Relaxed point defects in BaSr3Ti4O12 (P4/mmm)

Each is one defect in a periodic cell, named by the atoms that it adds and removes. Nearby atoms may have rearranged, and its site needn't be the most stable one. Unless it was free, the lattice is the bulk crystal's, which may come from another functional.

One O vacancy (Ba5O59Sr15Ti20, charge +2), loosely relaxed in r2SCAN:
99
Lattice="-3.9294 -7.8587 0 -7.8587 3.9294 0 3.9294 0 -15.7165" pbc="T T T"
O -1.927 -5.894 -15.692
O -5.891 -1.966 -15.665
O -1.998 -1.969 -15.707
O 1.966 -2.003 -15.694
O -1.966 1.999 -15.694
Ti -5.893 -1.965 -13.87
O -3.92 -5.896 -13.688
Ti -1.954 -5.899 -13.697
O -1.96 -3.934 -13.652
Ti -1.963 -1.958 -13.66
O -0.007 -1.972 -13.693
Ti 1.964 -1.965 -13.683
O -1.971 -0.005 -13.691
O 1.977 -0.009 -13.688
Ti -1.951 1.966 -13.684
O -3.927 1.961 -13.649
O 0.057 -5.901 -13.501
O -5.893 -3.882 -13.51
O -3.986 -1.972 -13.504
O -5.891 -0.059 -13.506
O -2.034 -5.93 -11.751
Sr -3.872 -3.998 -11.751
Sr -0.049 -3.865 -11.75
Sr 0.005 -0.003 -11.751
Sr -7.918 -3.993 -11.749
O -1.893 -1.935 -11.748
O 1.929 -1.898 -11.748
Sr -3.862 0.058 -11.748
O -1.925 1.891 -11.749
O -5.89 -3.876 -9.983
O -7.8 -1.965 -9.996
O -3.983 -1.965 -9.988
O -5.892 -0.052 -9.982
O -3.917 -5.894 -9.754
Ti -1.952 -5.905 -9.834
O -1.962 -3.93 -9.825
Ti -1.974 -1.967 -9.804
O -0.007 -1.966 -9.755
O -1.968 0.006 -9.754
O 1.975 -0.005 -9.755
Ti -5.894 1.95 -9.814
O -3.927 1.964 -9.825
Ti -1.956 1.967 -9.814
Ti -5.894 -1.966 -9.653
O -1.859 -5.864 -7.88
O -5.922 -5.798 -7.878
O -5.896 -1.968 -7.871
O -2.06 -1.994 -7.879
Sr -0.002 -0.007 -7.865
O -5.866 1.867 -7.878
Sr -7.887 -3.973 -7.838
Sr -3.899 -3.964 -7.837
Sr -0.029 -3.89 -7.835
Sr -3.896 0.035 -7.828
O -3.913 -5.894 -5.973
Ti -1.949 -5.899 -5.964
O -9.821 -3.941 -5.971
O -0.013 -1.967 -5.96
O -1.965 0.009 -5.966
Ti -5.885 -5.883 -5.921
O -5.886 -3.921 -5.892
O -1.966 -3.932 -5.912
O -7.85 -1.972 -5.896
O -3.941 -1.957 -5.901
Ti -1.983 -1.961 -5.915
O -5.904 -0.01 -5.899
Ti -5.898 1.955 -5.919
O -3.927 1.964 -5.91
Ti -5.896 -1.962 -5.81
O -5.865 -5.91 -3.973
O -1.977 -5.921 -3.98
Sr -7.854 -3.951 -3.973
Sr -3.931 -3.926 -3.972
O -1.963 -1.944 -3.973
Sr -7.86 0.019 -3.97
Sr -3.925 0.01 -3.955
Sr -0.011 -0.013 -3.997
O -5.911 1.978 -3.973
O -5.895 -1.958 -3.944
O -1.969 -3.935 -2.066
Ti -9.822 -1.971 -2.128
O -3.922 1.967 -2.055
Ti -5.879 -5.9 -2.041
O -3.919 -5.898 -2.04
O -9.82 -3.924 -2.041
O -5.894 -3.932 -2.048
O -7.866 -1.962 -2.048
Ti -5.904 -1.964 -1.978
O -3.935 -1.968 -2.035
Ti -1.971 -1.969 -2.035
O -5.897 0.006 -2.037
O -1.964 -0.005 -2.035
O -7.86 1.965 -2.043
Ti -5.895 1.969 -2.037
Ba -7.839 -3.95 -0.002
Ba -3.943 -3.925 -0.002
Ba -7.849 0.019 -0.002
Ba -3.924 0.008 -0.001
Ba -0.013 -0.017 -0.011
